Relaxed crystal structures

Li2MnTe2 (P-3m1), relaxed in r2SCAN:
{"group": "P-3m1", "cell": {"a": 4.372, "c": 7.102}, "sites": [["Mn", "1a", 0, 0, 0], ["Li", "2d", "1/3", "2/3", 0.3751], ["Te", "2d", "1/3", "2/3", 0.7734]]}

Li2MnTe2 (R3m), relaxed in r2SCAN:
{"group": "R3m", "cell": {"a": 4.537, "c": 22.78}, "sites": [["Te", "3a", 0, 0, 0], ["Te", "3a", 0, 0, 0.503], ["Li", "3a", 0, 0, 0.1489], ["Li", "3a", 0, 0, 0.3872], ["Mn", "3a", 0, 0, 0.6175]]}

MnBe2P2 (P-3m1), relaxed in r2SCAN:
{"group": "P-3m1", "cell": {"a": 3.626, "c": 6.12}, "sites": [["Mn", "1a", 0, 0, 0], ["Be", "2d", "1/3", "2/3", 0.3747], ["P", "2d", "1/3", "2/3", 0.7378]]}

MnBe2P2 (P-3m1), relaxed in r2SCANh:
{"group": "P-3m1", "cell": {"a": 3.625, "c": 6.138}, "sites": [["Mn", "1a", 0, 0, 0], ["Be", "2d", "1/3", "2/3", 0.3743], ["P", "2d", "1/3", "2/3", 0.7365]]}

MnBe2As2 (P-3m1), relaxed in r2SCAN:
{"group": "P-3m1", "cell": {"a": 3.766, "c": 6.353}, "sites": [["Mn", "1a", 0, 0, 0], ["Be", "2d", "1/3", "2/3", 0.3762], ["As", "2d", "1/3", "2/3", 0.7404]]}

MnZn2P2 (P-3m1), relaxed in r2SCAN:
{"group": "P-3m1", "cell": {"a": 3.902, "c": 6.386}, "sites": [["Mn", "1a", 0, 0, 0], ["Zn", "2d", "1/3", "2/3", 0.3668], ["P", "2d", "1/3", "2/3", 0.7627]]}

Mn2AlSi2 (C2/m), relaxed in r2SCAN:
{"group": "C2/m", "cell": {"a": 8.052, "b": 3.741, "c": 4.778, "beta": 91.52}, "sites": [["Mn", "4i", 0.2952, 0, 0.785], ["Al", "2a", 0, 0, 0], ["Si", "4i", 0.3948, 0, 0.3135]]}

Mn2AlSi2 (C2/m), no spin, relaxed in r2SCAN:
{"group": "C2/m", "cell": {"a": 7.329, "b": 3.929, "c": 4.465, "beta": 99.35}, "sites": [["Mn", "4i", 0.3057, 0, 0.7896], ["Al", "2a", 0, 0, 0], ["Si", "4i", 0.3726, 0, 0.3071]]}

MnBe2P2 (P-4m2), relaxed in r2SCAN:
{"group": "P-4m2", "cell": {"a": 3.636, "c": 5.745}, "sites": [["Be", "1a", 0, 0, 0], ["Be", "1b", 0.5, 0.5, 0], ["Mn", "1c", 0.5, 0.5, 0.5], ["P", "2g", 0, 0.5, 0.2179]]}

MnBe2P2 (P42/nmc), relaxed in r2SCAN:
{"group": "P4_2/nmc", "origin": 1, "cell": {"a": 3.648, "c": 11.438}, "sites": [["Mn", "2a", 0, 0, 0], ["Be", "4c", 0, 0, 0.254], ["P", "4d", 0, 0.5, 0.1409]]}

MnBe2P2 (Pnnm), relaxed in r2SCAN:
{"group": "Pnnm", "cell": {"a": 5.914, "b": 6.399, "c": 3.577}, "sites": [["Mn", "2a", 0, 0, 0], ["Be", "4g", 0.1394, 0.3571, 0], ["P", "4g", 0.2444, 0.6841, 0]]}
